Relaxed surfaces of NbMoO4 (P-1)

Miller indices refer to the conventional cell with roughly a = 4.8 Å, b = 5.8 Å, c = 5.0 Å, alpha = 89.0°, beta = 88.4°, gamma = 90.0°. A slab's termination, or an adsorbate's site, needn't be the most stable one. Unless it was free, the lattice is the bulk crystal's, which may come from another functional.

A (010) slab (8 Mo, 8 Nb and 32 O atoms), relaxed in r2SCAN:
48
Lattice="7.0701 0 0 0.5313 6.7132 0 0 0 24.8798" pbc="T T F"
O 4.311 2.324 7.414
O 1.323 2.686 7.384
O 1.041 5.681 7.414
O 5.123 6.042 7.384
Mo 6.351 2.507 7.65
Mo 3.082 5.864 7.65
Nb 2.806 2.502 8.483
Nb 6.606 5.859 8.483
O 2.287 0.612 8.894
O 6.599 1.048 8.906
O 6.088 3.968 8.894
O 3.33 4.405 8.906
O 4.172 2.332 10.239
O 1.426 2.705 10.173
O 0.903 5.689 10.24
O 5.226 6.061 10.174
Nb 0.89 0.836 10.548
Nb 4.691 4.193 10.548
O 2.403 0.592 11.667
Mo 4.449 0.772 11.684
O 6.529 1.181 11.749
O 6.204 3.949 11.667
Mo 1.18 4.129 11.684
O 3.26 4.538 11.749
O 4.668 2.291 13.131
O 1.398 5.647 13.131
Mo 6.748 2.7 13.196
O 1.724 2.88 13.213
Mo 3.479 6.056 13.196
O 5.524 6.237 13.213
Nb 3.237 2.636 14.332
Nb 7.038 5.992 14.332
O 7.025 1.14 14.64
O 3.756 4.497 14.64
O 2.701 0.767 14.706
O 6.502 4.124 14.706
O 4.598 2.424 15.973
O 1.84 2.86 15.985
O 1.329 5.781 15.973
O 5.641 6.217 15.985
Nb 1.321 0.97 16.396
Nb 5.122 4.327 16.397
Mo 4.846 0.965 17.23
Mo 1.576 4.322 17.23
O 2.804 0.786 17.496
O 6.887 1.148 17.465
O 6.605 4.143 17.496
O 3.617 4.504 17.465

A (110) slab (12 Mo, 12 Nb and 48 O atoms), relaxed in r2SCAN:
72
Lattice="7.3403 0 0 -0.1277 10.1407 0 0 0 25.0468" pbc="T T F"
O 2.036 3.847 6.888
O 1.972 8.917 6.888
O 5.966 3.435 7.073
O 5.902 8.505 7.073
Mo 3.932 3.595 7.584
Mo 3.868 8.665 7.584
Nb 0.313 3.916 7.724
Nb 0.249 8.986 7.724
O 3.466 1.86 8.346
O 3.402 6.93 8.346
O 0.076 0.506 8.363
O 0.012 5.577 8.363
O 0.76 2.929 9.258
O 0.696 7.999 9.258
O 4.494 4.428 9.354
O 4.43 9.499 9.354
Nb 3.628 1.037 10.02
Nb 3.564 6.107 10.02
O 5.558 1.93 10.166
O 5.494 7.001 10.166
O 1.969 0.104 10.324
Mo 0.191 1.258 10.268
O 1.905 5.175 10.324
Mo 0.127 6.329 10.268
O 3.218 2.657 11.059
O 6.836 4.493 11.096
O 3.154 7.727 11.059
O 6.772 9.563 11.096
Mo 1.26 3.355 11.215
Nb 5.147 3.578 11.206
Mo 1.197 8.426 11.215
Nb 5.083 8.648 11.206
O 4.32 0.13 11.869
O 4.256 5.2 11.869
O 0.602 1.678 12.226
O 0.539 6.749 12.226
O 5.319 2.597 12.821
O 5.255 7.667 12.821
O 1.601 4.145 13.177
O 1.537 9.216 13.177
Nb 0.774 0.697 13.84
Mo 4.661 0.92 13.831
Nb 0.71 5.767 13.84
Mo 4.597 5.99 13.831
O 2.703 1.618 13.988
O 6.361 4.852 13.95
O 2.639 6.688 13.988
O 6.298 9.922 13.95
O 3.952 4.17 14.723
O 3.888 9.241 14.723
Mo 5.73 3.017 14.779
Mo 5.666 8.087 14.779
O 0.363 2.344 14.881
O 0.299 7.415 14.881
Nb 2.293 3.238 15.027
Nb 2.23 8.308 15.027
O 1.363 4.917 15.693
O 1.299 9.987 15.693
O 5.161 1.346 15.789
O 5.097 6.416 15.789
O 2.455 2.415 16.701
O 5.845 3.769 16.684
O 2.392 7.485 16.701
O 5.781 8.839 16.684
Nb 5.608 0.359 17.323
Nb 5.544 5.429 17.323
Mo 1.989 0.68 17.463
Mo 1.925 5.75 17.463
O 7.296 0.84 17.974
O 7.232 5.911 17.974
O 3.885 0.428 18.159
O 3.822 5.499 18.159
